Relaxed structures from a DFT study of B at the Σ9 (114)[1-10] symmetric tilt grain boundary in fcc Ir

They can include metastable forms and reference structures, such as a clean host or a free molecule. Learned potentials proposed many of the starting structures, and made any amorphous part.

A periodic cell (BIr200), relaxed in r2SCAN with the first 36 atoms held:
201
Lattice="10.8752 0 0 5.4376 11.5349 0 0 0 23.2829" pbc="T T T"
Ir 4.758 9.458 0.509
Ir 7.477 9.458 0.509
Ir 10.196 9.458 0.509
Ir 12.914 9.458 0.509
Ir 3.399 4.571 0.567
Ir 6.117 4.571 0.567
Ir 8.836 4.571 0.567
Ir 11.555 4.571 0.567
Ir 0.68 0.226 0.78
Ir 3.399 0.226 0.78
Ir 6.117 0.226 0.78
Ir 8.836 0.226 0.78
Ir 6.117 7.232 1.702
Ir 8.836 7.232 1.702
Ir 11.555 7.232 1.702
Ir 14.274 7.232 1.702
Ir 2.039 2.496 1.785
Ir 4.758 2.496 1.785
Ir 7.477 2.496 1.785
Ir 10.196 2.496 1.785
Ir 4.758 4.405 21.476
Ir 7.477 4.405 21.476
Ir 10.196 4.405 21.476
Ir 12.914 4.405 21.476
Ir 6.117 8.802 21.663
Ir 8.836 8.802 21.663
Ir 11.555 8.802 21.663
Ir 14.274 8.802 21.663
Ir 2.039 1.825 22.407
Ir 4.758 1.825 22.407
Ir 7.477 1.825 22.407
Ir 10.196 1.825 22.407
Ir 4.758 6.691 22.827
Ir 7.477 6.691 22.827
Ir 10.196 6.691 22.827
Ir 12.914 6.691 22.827
Ir 6.118 9.685 2.721
Ir 8.836 9.684 2.722
Ir 11.556 9.682 2.724
Ir 14.276 9.684 2.721
Ir 4.758 5.181 2.877
Ir 7.478 5.181 2.877
Ir 10.196 5.177 2.873
Ir 12.915 5.177 2.873
Ir 0.679 0.711 3.383
Ir 3.398 0.709 3.382
Ir 6.116 0.711 3.381
Ir 8.835 0.709 3.382
Ir 4.759 7.757 3.961
Ir 7.477 7.757 3.96
Ir 10.195 7.752 3.959
Ir 12.916 7.752 3.96
Ir 3.4 3.261 4.18
Ir 6.119 3.262 4.18
Ir 8.837 3.261 4.18
Ir 11.556 3.261 4.18
Ir 7.476 10.373 4.884
Ir 10.203 10.366 4.874
Ir 12.909 10.366 4.874
Ir 15.636 10.373 4.884
Ir 3.399 5.82 5.193
Ir 6.118 5.821 5.195
Ir 8.837 5.82 5.193
Ir 11.555 5.822 5.192
Ir 2.041 1.356 5.626
Ir 4.76 1.35 5.623
Ir 7.477 1.35 5.623
Ir 10.197 1.356 5.625
Ir 6.119 8.435 6.206
Ir 8.835 8.434 6.206
Ir 11.556 8.431 6.203
Ir 14.277 8.434 6.206
Ir 2.038 3.878 6.462
Ir 4.756 3.872 6.462
Ir 7.478 3.871 6.462
Ir 10.196 3.878 6.462
Ir 6.119 10.959 7.133
Ir 8.848 10.957 7.11
Ir 11.556 10.954 7.136
Ir 14.264 10.957 7.11
Ir 4.759 6.499 7.467
Ir 7.478 6.499 7.468
Ir 10.195 6.505 7.468
Ir 12.917 6.505 7.468
Ir 3.404 1.929 7.907
Ir 6.118 1.923 7.915
Ir 8.831 1.929 7.907
Ir 11.555 1.954 7.903
Ir 4.756 9.034 8.51
Ir 7.48 9.034 8.51
Ir 10.197 9.033 8.508
Ir 12.914 9.033 8.508
Ir 3.399 4.569 8.636
Ir 6.117 4.561 8.635
Ir 8.836 4.568 8.636
Ir 11.555 4.578 8.639
Ir 2.06 0.054 9.465
Ir 4.751 0.061 9.458
Ir 7.49 0.061 9.457
Ir 10.181 0.055 9.463
Ir 3.39 7.088 9.785
Ir 6.118 7.058 9.764
Ir 8.846 7.089 9.785
Ir 11.556 7.1 9.801
Ir 2.058 2.748 10.023
Ir 4.761 2.728 10.021
Ir 7.475 2.728 10.021
Ir 10.178 2.748 10.023
Ir 6.12 9.501 10.836
Ir 8.867 9.618 10.791
Ir 14.248 9.618 10.789
Ir 11.558 9.672 10.776
B 0.682 0.534 10.967
Ir 3.405 4.863 11.198
Ir 6.118 4.861 11.198
Ir 8.831 4.864 11.197
Ir 11.555 4.865 11.196
Ir 4.766 7.096 12.136
Ir 7.47 7.097 12.136
Ir 3.425 2.15 12.176
Ir 6.118 2.081 12.16
Ir 8.81 2.148 12.176
Ir 11.555 2.178 12.217
Ir 10.192 7.018 12.178
Ir 12.919 7.018 12.178
Ir 7.528 11.307 12.437
Ir 10.199 11.318 12.391
Ir 12.917 11.319 12.391
Ir 15.587 11.307 12.438
Ir 2.051 4.333 13.357
Ir 4.763 4.314 13.353
Ir 7.473 4.314 13.353
Ir 10.185 4.333 13.356
Ir 8.839 9.063 13.489
Ir 11.556 9.055 13.471
Ir 14.273 9.063 13.488
Ir 6.118 9.021 13.56
Ir 2.049 1.849 14.379
Ir 4.762 1.845 14.375
Ir 7.472 1.845 14.375
Ir 10.186 1.848 14.379
Ir 3.407 6.381 14.5
Ir 6.117 6.37 14.497
Ir 8.828 6.381 14.499
Ir 11.556 6.378 14.503
Ir 7.477 10.84 15.049
Ir 10.199 10.841 15.035
Ir 12.912 10.841 15.035
Ir 15.635 10.84 15.049
Ir 3.401 3.778 15.61
Ir 6.117 3.78 15.609
Ir 8.833 3.778 15.61
Ir 11.555 3.779 15.607
Ir 4.757 8.278 15.842
Ir 7.478 8.279 15.842
Ir 10.195 8.28 15.827
Ir 12.915 8.28 15.827
Ir 0.68 1.168 16.547
Ir 3.403 1.171 16.548
Ir 8.832 1.172 16.548
Ir 6.117 1.167 16.55
Ir 4.76 5.709 16.836
Ir 7.476 5.709 16.836
Ir 10.195 5.708 16.832
Ir 12.916 5.707 16.832
Ir 6.118 10.179 17.288
Ir 8.836 10.18 17.275
Ir 11.555 10.177 17.272
Ir 14.274 10.18 17.275
Ir 2.04 3.103 17.86
Ir 4.76 3.104 17.861
Ir 7.476 3.104 17.861
Ir 10.195 3.103 17.86
Ir 6.117 7.648 18.109
Ir 8.838 7.646 18.107
Ir 11.554 7.646 18.102
Ir 14.271 7.646 18.107
Ir 2.04 0.57 18.787
Ir 4.759 0.569 18.791
Ir 7.476 0.569 18.791
Ir 10.195 0.57 18.788
Ir 3.4 5.027 19.124
Ir 6.117 5.024 19.131
Ir 8.835 5.027 19.124
Ir 11.555 5.027 19.121
Ir 4.755 9.584 19.55
Ir 10.197 9.582 19.547
Ir 12.913 9.582 19.547
Ir 7.479 9.583 19.55
Ir 3.397 2.495 20.164
Ir 6.117 2.495 20.166
Ir 8.836 2.496 20.164
Ir 11.554 2.495 20.163
Ir 4.756 6.958 20.282
Ir 7.478 6.959 20.281
Ir 10.197 6.955 20.284
Ir 12.912 6.955 20.284
Ir 6.118 11.439 21.089
Ir 8.837 11.438 21.088
Ir 11.555 11.438 21.088
Ir 14.274 11.438 21.088

A periodic cell (BIr200), relaxed in r2SCAN with the first 36 atoms held:
201
Lattice="10.8752 0 0 5.4376 11.5349 0 0 0 23.2829" pbc="T T T"
Ir 4.758 9.458 0.509
Ir 7.477 9.458 0.509
Ir 10.196 9.458 0.509
Ir 12.914 9.458 0.509
Ir 3.399 4.571 0.567
Ir 6.117 4.571 0.567
Ir 8.836 4.571 0.567
Ir 11.555 4.571 0.567
Ir 0.68 0.226 0.78
Ir 3.399 0.226 0.78
Ir 6.117 0.226 0.78
Ir 8.836 0.226 0.78
Ir 6.117 7.232 1.702
Ir 8.836 7.232 1.702
Ir 11.555 7.232 1.702
Ir 14.274 7.232 1.702
Ir 2.039 2.496 1.785
Ir 4.758 2.496 1.785
Ir 7.477 2.496 1.785
Ir 10.196 2.496 1.785
Ir 4.758 4.405 21.476
Ir 7.477 4.405 21.476
Ir 10.196 4.405 21.476
Ir 12.914 4.405 21.476
Ir 6.117 8.802 21.663
Ir 8.836 8.802 21.663
Ir 11.555 8.802 21.663
Ir 14.274 8.802 21.663
Ir 2.039 1.825 22.407
Ir 4.758 1.825 22.407
Ir 7.477 1.825 22.407
Ir 10.196 1.825 22.407
Ir 4.758 6.691 22.827
Ir 7.477 6.691 22.827
Ir 10.196 6.691 22.827
Ir 12.914 6.691 22.827
Ir 6.118 9.703 2.713
Ir 8.838 9.703 2.713
Ir 11.556 9.703 2.715
Ir 14.275 9.704 2.715
Ir 4.76 5.201 2.883
Ir 7.477 5.2 2.881
Ir 10.196 5.201 2.883
Ir 12.915 5.2 2.882
Ir 0.678 0.726 3.379
Ir 3.398 0.726 3.379
Ir 6.117 0.727 3.378
Ir 8.835 0.727 3.378
Ir 4.76 7.784 3.957
Ir 7.478 7.78 3.953
Ir 10.195 7.784 3.957
Ir 12.915 7.782 3.956
Ir 3.4 3.284 4.17
Ir 6.119 3.284 4.171
Ir 8.837 3.285 4.171
Ir 11.556 3.284 4.17
Ir 7.478 10.392 4.878
Ir 10.196 10.393 4.879
Ir 12.915 10.392 4.88
Ir 15.635 10.393 4.879
Ir 3.399 5.862 5.203
Ir 6.116 5.864 5.207
Ir 8.839 5.863 5.207
Ir 11.555 5.862 5.203
Ir 2.041 1.383 5.603
Ir 4.761 1.386 5.604
Ir 7.479 1.386 5.603
Ir 10.197 1.386 5.604
Ir 6.121 8.459 6.203
Ir 8.835 8.459 6.203
Ir 11.555 8.459 6.205
Ir 14.277 8.459 6.205
Ir 2.039 3.915 6.448
Ir 4.758 3.917 6.447
Ir 7.476 3.918 6.446
Ir 10.195 3.917 6.447
Ir 6.122 10.994 7.117
Ir 8.835 10.994 7.117
Ir 11.554 10.989 7.121
Ir 14.278 10.989 7.121
Ir 4.76 6.546 7.499
Ir 7.478 6.542 7.497
Ir 10.196 6.545 7.499
Ir 12.915 6.54 7.49
Ir 3.395 1.996 7.868
Ir 6.118 1.982 7.876
Ir 8.837 1.982 7.877
Ir 11.56 1.996 7.868
Ir 4.763 9.073 8.505
Ir 7.478 9.063 8.509
Ir 10.192 9.073 8.505
Ir 12.915 9.06 8.495
Ir 3.399 4.604 8.633
Ir 6.119 4.598 8.628
Ir 8.835 4.598 8.629
Ir 11.555 4.604 8.633
Ir 2.042 0.128 9.405
Ir 7.48 0.144 9.371
Ir 4.738 0.167 9.363
Ir 10.222 0.167 9.363
Ir 3.406 7.146 9.843
Ir 11.55 7.146 9.843
Ir 6.119 7.169 9.86
Ir 8.836 7.169 9.86
Ir 2.04 2.74 10.001
Ir 4.761 2.747 10.002
Ir 7.478 2.743 10.004
Ir 10.194 2.748 10.002
Ir 6.111 9.777 10.742
Ir 8.846 9.777 10.742
Ir 11.5 9.78 10.727
Ir 14.333 9.78 10.727
Ir 3.401 4.815 11.189
Ir 6.122 4.833 11.18
Ir 8.834 4.834 11.18
Ir 11.554 4.816 11.189
B 12.917 8.863 11.927
Ir 6.114 2.126 12.147
Ir 8.841 2.127 12.147
Ir 3.397 2.13 12.154
Ir 11.559 2.132 12.155
Ir 4.784 6.905 12.225
Ir 7.478 6.946 12.223
Ir 10.171 6.906 12.225
Ir 12.916 6.839 12.254
Ir 7.479 11.317 12.434
Ir 10.181 11.352 12.432
Ir 12.916 11.393 12.427
Ir 15.653 11.353 12.432
Ir 2.041 4.242 13.359
Ir 4.766 4.295 13.355
Ir 7.478 4.305 13.355
Ir 10.19 4.295 13.355
Ir 6.117 9.04 13.399
Ir 8.837 9.038 13.401
Ir 11.509 8.973 13.513
Ir 14.321 8.971 13.515
Ir 2.039 1.792 14.365
Ir 4.758 1.817 14.363
Ir 7.477 1.818 14.355
Ir 10.196 1.817 14.363
Ir 6.123 6.338 14.543
Ir 8.833 6.338 14.543
Ir 3.403 6.309 14.557
Ir 11.552 6.31 14.556
Ir 7.478 10.797 15.033
Ir 10.197 10.792 15.021
Ir 12.915 10.813 15.036
Ir 15.633 10.792 15.02
Ir 3.399 3.743 15.608
Ir 6.119 3.744 15.608
Ir 8.834 3.745 15.608
Ir 11.554 3.743 15.608
Ir 7.477 8.25 15.835
Ir 12.915 8.253 15.844
Ir 4.768 8.244 15.857
Ir 10.187 8.244 15.856
Ir 0.68 1.142 16.542
Ir 3.398 1.141 16.542
Ir 6.116 1.147 16.537
Ir 8.838 1.147 16.537
Ir 4.76 5.675 16.856
Ir 7.477 5.672 16.859
Ir 10.195 5.675 16.856
Ir 12.915 5.671 16.861
Ir 6.116 10.151 17.267
Ir 8.838 10.151 17.267
Ir 11.555 10.159 17.269
Ir 14.275 10.159 17.268
Ir 2.039 3.082 17.858
Ir 4.759 3.079 17.857
Ir 7.477 3.081 17.858
Ir 10.195 3.079 17.857
Ir 6.121 7.623 18.114
Ir 8.832 7.624 18.114
Ir 11.555 7.627 18.108
Ir 14.273 7.627 18.108
Ir 2.039 0.552 18.784
Ir 4.759 0.553 18.784
Ir 7.477 0.555 18.784
Ir 10.195 0.553 18.784
Ir 3.398 5.005 19.138
Ir 6.117 5.004 19.139
Ir 8.836 5.004 19.139
Ir 11.555 5.005 19.137
Ir 4.757 9.572 19.547
Ir 7.477 9.57 19.546
Ir 10.197 9.572 19.548
Ir 12.915 9.573 19.548
Ir 3.398 2.485 20.163
Ir 6.117 2.483 20.164
Ir 8.835 2.483 20.164
Ir 11.553 2.485 20.163
Ir 4.759 6.947 20.284
Ir 7.476 6.945 20.287
Ir 10.194 6.947 20.284
Ir 12.914 6.95 20.282
Ir 6.117 11.433 21.084
Ir 8.836 11.434 21.084
Ir 11.555 11.433 21.086
Ir 14.273 11.433 21.086

A periodic cell (BIr200), relaxed in r2SCAN with the first 36 atoms held:
201
Lattice="10.8752 0 0 5.4376 11.5349 0 0 0 23.2829" pbc="T T T"
Ir 4.758 9.458 0.509
Ir 7.477 9.458 0.509
Ir 10.196 9.458 0.509
Ir 12.914 9.458 0.509
Ir 3.399 4.571 0.567
Ir 6.117 4.571 0.567
Ir 8.836 4.571 0.567
Ir 11.555 4.571 0.567
Ir 0.68 0.226 0.78
Ir 3.399 0.226 0.78
Ir 6.117 0.226 0.78
Ir 8.836 0.226 0.78
Ir 6.117 7.232 1.702
Ir 8.836 7.232 1.702
Ir 11.555 7.232 1.702
Ir 14.274 7.232 1.702
Ir 2.039 2.496 1.785
Ir 4.758 2.496 1.785
Ir 7.477 2.496 1.785
Ir 10.196 2.496 1.785
Ir 4.758 4.405 21.476
Ir 7.477 4.405 21.476
Ir 10.196 4.405 21.476
Ir 12.914 4.405 21.476
Ir 6.117 8.802 21.663
Ir 8.836 8.802 21.663
Ir 11.555 8.802 21.663
Ir 14.274 8.802 21.663
Ir 2.039 1.825 22.407
Ir 4.758 1.825 22.407
Ir 7.477 1.825 22.407
Ir 10.196 1.825 22.407
Ir 4.758 6.691 22.827
Ir 7.477 6.691 22.827
Ir 10.196 6.691 22.827
Ir 12.914 6.691 22.827
Ir 6.118 9.696 2.718
Ir 8.838 9.696 2.718
Ir 11.556 9.694 2.718
Ir 14.275 9.694 2.718
Ir 4.757 5.199 2.886
Ir 7.478 5.202 2.887
Ir 10.198 5.199 2.885
Ir 12.915 5.195 2.878
Ir 0.679 0.718 3.377
Ir 3.398 0.718 3.377
Ir 6.117 0.715 3.378
Ir 8.835 0.715 3.378
Ir 4.76 7.772 3.959
Ir 7.478 7.773 3.959
Ir 10.196 7.772 3.959
Ir 12.915 7.772 3.959
Ir 3.402 3.272 4.161
Ir 6.123 3.269 4.155
Ir 8.833 3.269 4.154
Ir 11.554 3.272 4.161
Ir 7.478 10.374 4.883
Ir 10.198 10.376 4.883
Ir 12.916 10.382 4.882
Ir 15.633 10.377 4.883
Ir 6.119 5.849 5.208
Ir 8.835 5.849 5.208
Ir 3.399 5.851 5.212
Ir 11.556 5.851 5.211
Ir 2.041 1.366 5.604
Ir 4.762 1.368 5.605
Ir 7.479 1.373 5.606
Ir 10.195 1.368 5.606
Ir 6.12 8.444 6.211
Ir 8.837 8.444 6.211
Ir 11.557 8.445 6.216
Ir 14.274 8.445 6.216
Ir 2.039 3.886 6.413
Ir 4.769 3.898 6.423
Ir 7.477 3.898 6.444
Ir 10.185 3.898 6.423
Ir 6.121 10.98 7.119
Ir 8.836 10.979 7.12
Ir 11.555 10.984 7.123
Ir 14.278 10.983 7.123
Ir 4.772 6.532 7.5
Ir 7.478 6.53 7.513
Ir 10.183 6.532 7.5
Ir 12.916 6.534 7.468
Ir 3.399 1.953 7.878
Ir 6.119 1.969 7.88
Ir 8.836 1.969 7.88
Ir 11.555 1.953 7.878
Ir 4.76 9.068 8.508
Ir 7.478 9.062 8.516
Ir 10.195 9.068 8.507
Ir 12.915 9.098 8.507
Ir 3.435 4.514 8.604
Ir 11.519 4.514 8.604
Ir 6.115 4.58 8.627
Ir 8.838 4.58 8.627
Ir 2.042 0.103 9.413
Ir 4.757 0.121 9.416
Ir 7.48 0.137 9.412
Ir 10.203 0.12 9.415
B 12.915 5.747 9.669
Ir 6.119 7.164 9.861
Ir 8.838 7.165 9.862
Ir 2.04 2.696 10.015
Ir 4.764 2.722 10.015
Ir 7.478 2.74 10.011
Ir 10.191 2.721 10.015
Ir 3.458 7.265 9.957
Ir 11.499 7.265 9.958
Ir 6.122 9.754 10.761
Ir 8.837 9.754 10.762
Ir 11.559 9.8 10.761
Ir 14.276 9.8 10.761
Ir 3.412 4.832 11.183
Ir 6.115 4.841 11.185
Ir 8.841 4.841 11.185
Ir 11.544 4.831 11.183
Ir 3.4 2.121 12.161
Ir 6.12 2.131 12.162
Ir 8.835 2.13 12.162
Ir 11.555 2.121 12.162
Ir 7.477 6.94 12.232
Ir 4.775 6.939 12.269
Ir 10.18 6.94 12.269
Ir 12.915 6.961 12.3
Ir 7.479 11.332 12.432
Ir 10.192 11.34 12.436
Ir 12.917 11.346 12.449
Ir 15.642 11.339 12.437
Ir 2.04 4.309 13.367
Ir 4.764 4.316 13.366
Ir 7.478 4.31 13.354
Ir 10.192 4.316 13.366
Ir 6.118 9.04 13.416
Ir 8.837 9.04 13.417
Ir 11.555 9.058 13.403
Ir 14.275 9.058 13.403
Ir 2.039 1.835 14.366
Ir 4.76 1.839 14.368
Ir 7.477 1.838 14.37
Ir 10.194 1.84 14.368
Ir 3.402 6.344 14.556
Ir 6.122 6.349 14.555
Ir 8.833 6.349 14.554
Ir 11.554 6.344 14.556
Ir 7.478 10.815 15.029
Ir 10.195 10.817 15.03
Ir 12.915 10.816 15.033
Ir 15.636 10.816 15.03
Ir 3.399 3.764 15.611
Ir 6.12 3.764 15.616
Ir 8.834 3.764 15.616
Ir 11.555 3.764 15.611
Ir 4.758 8.271 15.831
Ir 7.477 8.269 15.831
Ir 10.196 8.27 15.831
Ir 12.915 8.27 15.831
Ir 0.68 1.158 16.538
Ir 3.398 1.157 16.538
Ir 6.117 1.155 16.539
Ir 8.837 1.155 16.539
Ir 4.761 5.689 16.864
Ir 7.477 5.688 16.87
Ir 10.194 5.69 16.864
Ir 12.915 5.691 16.861
Ir 6.118 10.17 17.267
Ir 8.836 10.17 17.267
Ir 11.555 10.168 17.267
Ir 14.275 10.168 17.267
Ir 2.039 3.092 17.859
Ir 4.758 3.091 17.859
Ir 7.477 3.092 17.858
Ir 10.196 3.092 17.859
Ir 6.117 7.642 18.105
Ir 8.836 7.642 18.105
Ir 11.554 7.641 18.105
Ir 14.274 7.641 18.105
Ir 2.039 0.563 18.784
Ir 4.758 0.562 18.785
Ir 7.477 0.562 18.785
Ir 10.195 0.562 18.785
Ir 3.399 5.011 19.142
Ir 6.117 5.008 19.147
Ir 8.836 5.008 19.147
Ir 11.555 5.011 19.142
Ir 4.758 9.58 19.548
Ir 7.477 9.58 19.548
Ir 10.195 9.579 19.548
Ir 12.915 9.579 19.547
Ir 3.397 2.488 20.164
Ir 6.116 2.487 20.165
Ir 8.835 2.487 20.165
Ir 11.554 2.488 20.163
Ir 4.757 6.957 20.279
Ir 7.476 6.958 20.279
Ir 10.195 6.957 20.279
Ir 12.913 6.956 20.279
Ir 6.117 11.437 21.084
Ir 8.836 11.437 21.084
Ir 11.555 11.436 21.085
Ir 14.274 11.436 21.085

A periodic cell (BIr200), relaxed in r2SCAN with the first 36 atoms held:
201
Lattice="10.8752 0 0 5.4376 11.5349 0 0 0 23.2829" pbc="T T T"
Ir 4.758 9.458 0.509
Ir 7.477 9.458 0.509
Ir 10.196 9.458 0.509
Ir 12.914 9.458 0.509
Ir 3.399 4.571 0.567
Ir 6.117 4.571 0.567
Ir 8.836 4.571 0.567
Ir 11.555 4.571 0.567
Ir 0.68 0.226 0.78
Ir 3.399 0.226 0.78
Ir 6.117 0.226 0.78
Ir 8.836 0.226 0.78
Ir 6.117 7.232 1.702
Ir 8.836 7.232 1.702
Ir 11.555 7.232 1.702
Ir 14.274 7.232 1.702
Ir 2.039 2.496 1.785
Ir 4.758 2.496 1.785
Ir 7.477 2.496 1.785
Ir 10.196 2.496 1.785
Ir 4.758 4.405 21.476
Ir 7.477 4.405 21.476
Ir 10.196 4.405 21.476
Ir 12.914 4.405 21.476
Ir 6.117 8.802 21.663
Ir 8.836 8.802 21.663
Ir 11.555 8.802 21.663
Ir 14.274 8.802 21.663
Ir 2.039 1.825 22.407
Ir 4.758 1.825 22.407
Ir 7.477 1.825 22.407
Ir 10.196 1.825 22.407
Ir 4.758 6.691 22.827
Ir 7.477 6.691 22.827
Ir 10.196 6.691 22.827
Ir 12.914 6.691 22.827
Ir 6.118 9.701 2.714
Ir 8.838 9.701 2.714
Ir 11.555 9.702 2.715
Ir 14.276 9.702 2.715
Ir 4.76 5.199 2.881
Ir 7.478 5.193 2.875
Ir 10.195 5.199 2.881
Ir 12.915 5.2 2.88
Ir 0.678 0.725 3.381
Ir 3.398 0.725 3.381
Ir 6.117 0.724 3.378
Ir 8.835 0.724 3.378
Ir 4.759 7.782 3.958
Ir 7.478 7.78 3.955
Ir 10.196 7.782 3.958
Ir 12.915 7.78 3.956
Ir 3.399 3.282 4.17
Ir 6.118 3.282 4.174
Ir 8.838 3.282 4.175
Ir 11.557 3.282 4.17
Ir 7.478 10.388 4.877
Ir 10.196 10.391 4.879
Ir 12.915 10.39 4.879
Ir 15.635 10.391 4.879
Ir 3.402 5.855 5.195
Ir 6.12 5.857 5.199
Ir 8.835 5.856 5.199
Ir 11.552 5.854 5.195
Ir 2.041 1.375 5.61
Ir 4.762 1.381 5.608
Ir 7.479 1.385 5.602
Ir 10.195 1.381 5.609
Ir 6.12 8.454 6.206
Ir 8.836 8.454 6.206
Ir 11.557 8.458 6.211
Ir 14.275 8.458 6.211
Ir 2.039 3.906 6.446
Ir 4.758 3.912 6.447
Ir 7.476 3.915 6.449
Ir 10.195 3.911 6.447
Ir 6.123 10.987 7.118
Ir 8.834 10.987 7.118
Ir 11.556 10.984 7.125
Ir 14.276 10.984 7.125
Ir 4.759 6.54 7.485
Ir 7.478 6.533 7.49
Ir 10.197 6.54 7.484
Ir 12.916 6.52 7.452
Ir 3.395 1.989 7.873
Ir 6.118 1.984 7.877
Ir 8.837 1.984 7.877
Ir 11.559 1.989 7.873
Ir 4.78 9.075 8.507
Ir 7.478 9.058 8.523
Ir 10.175 9.074 8.507
Ir 12.915 9.077 8.483
Ir 3.398 4.603 8.634
Ir 6.12 4.594 8.631
Ir 8.834 4.594 8.632
Ir 11.556 4.603 8.634
Ir 2.042 0.128 9.406
Ir 4.747 0.149 9.361
Ir 10.212 0.149 9.362
Ir 7.48 0.155 9.378
Ir 11.5 7.05 9.829
Ir 3.455 7.051 9.829
Ir 6.122 7.163 9.862
Ir 8.833 7.163 9.863
Ir 2.04 2.734 10.006
Ir 4.762 2.738 10.007
Ir 7.478 2.743 10.01
Ir 10.193 2.738 10.008
B 12.915 8.303 10.773
Ir 6.108 9.779 10.751
Ir 8.851 9.779 10.751
Ir 11.51 9.845 10.781
Ir 14.324 9.844 10.782
Ir 3.41 4.777 11.206
Ir 6.123 4.832 11.187
Ir 8.833 4.832 11.188
Ir 11.546 4.778 11.206
Ir 3.399 2.12 12.16
Ir 6.118 2.108 12.152
Ir 8.837 2.108 12.153
Ir 11.556 2.121 12.161
Ir 7.477 6.945 12.222
Ir 4.783 6.916 12.251
Ir 10.172 6.917 12.252
Ir 12.915 6.872 12.265
Ir 7.479 11.32 12.444
Ir 10.173 11.344 12.476
Ir 12.916 11.346 12.494
Ir 15.66 11.344 12.475
Ir 2.04 4.252 13.37
Ir 4.769 4.296 13.365
Ir 7.478 4.301 13.359
Ir 10.187 4.296 13.365
Ir 6.118 9.032 13.406
Ir 8.837 9.032 13.407
Ir 11.551 9.024 13.443
Ir 14.279 9.022 13.445
Ir 2.039 1.802 14.372
Ir 4.76 1.825 14.371
Ir 7.477 1.83 14.367
Ir 10.194 1.825 14.371
Ir 3.398 6.325 14.543
Ir 6.121 6.335 14.548
Ir 8.834 6.335 14.548
Ir 11.558 6.324 14.543
Ir 7.478 10.799 15.037
Ir 10.197 10.799 15.037
Ir 12.916 10.804 15.044
Ir 15.635 10.799 15.037
Ir 3.399 3.747 15.615
Ir 11.555 3.747 15.615
Ir 6.12 3.753 15.616
Ir 8.834 3.754 15.616
Ir 4.758 8.255 15.828
Ir 7.477 8.255 15.83
Ir 10.197 8.255 15.828
Ir 12.914 8.253 15.826
Ir 0.679 1.145 16.544
Ir 3.399 1.145 16.544
Ir 6.117 1.15 16.543
Ir 8.836 1.15 16.543
Ir 4.758 5.681 16.859
Ir 7.478 5.681 16.863
Ir 10.196 5.681 16.859
Ir 12.915 5.68 16.859
Ir 6.118 10.155 17.269
Ir 8.838 10.156 17.269
Ir 11.556 10.159 17.27
Ir 14.274 10.159 17.27
Ir 2.039 3.084 17.86
Ir 4.758 3.084 17.862
Ir 7.477 3.084 17.863
Ir 10.195 3.084 17.862
Ir 6.116 7.63 18.105
Ir 8.837 7.631 18.105
Ir 11.555 7.632 18.105
Ir 14.273 7.632 18.105
Ir 2.039 0.555 18.787
Ir 4.759 0.555 18.788
Ir 7.477 0.556 18.787
Ir 10.194 0.555 18.788
Ir 3.398 5.007 19.139
Ir 6.117 5.005 19.144
Ir 8.836 5.005 19.143
Ir 11.555 5.007 19.138
Ir 4.758 9.574 19.549
Ir 7.477 9.573 19.549
Ir 10.195 9.573 19.549
Ir 12.915 9.574 19.549
Ir 3.397 2.486 20.165
Ir 6.116 2.484 20.166
Ir 8.835 2.484 20.167
Ir 11.554 2.486 20.165
Ir 4.757 6.953 20.28
Ir 7.476 6.951 20.281
Ir 10.195 6.953 20.28
Ir 12.914 6.953 20.28
Ir 6.117 11.434 21.086
Ir 8.836 11.434 21.087
Ir 11.555 11.433 21.088
Ir 14.274 11.434 21.088
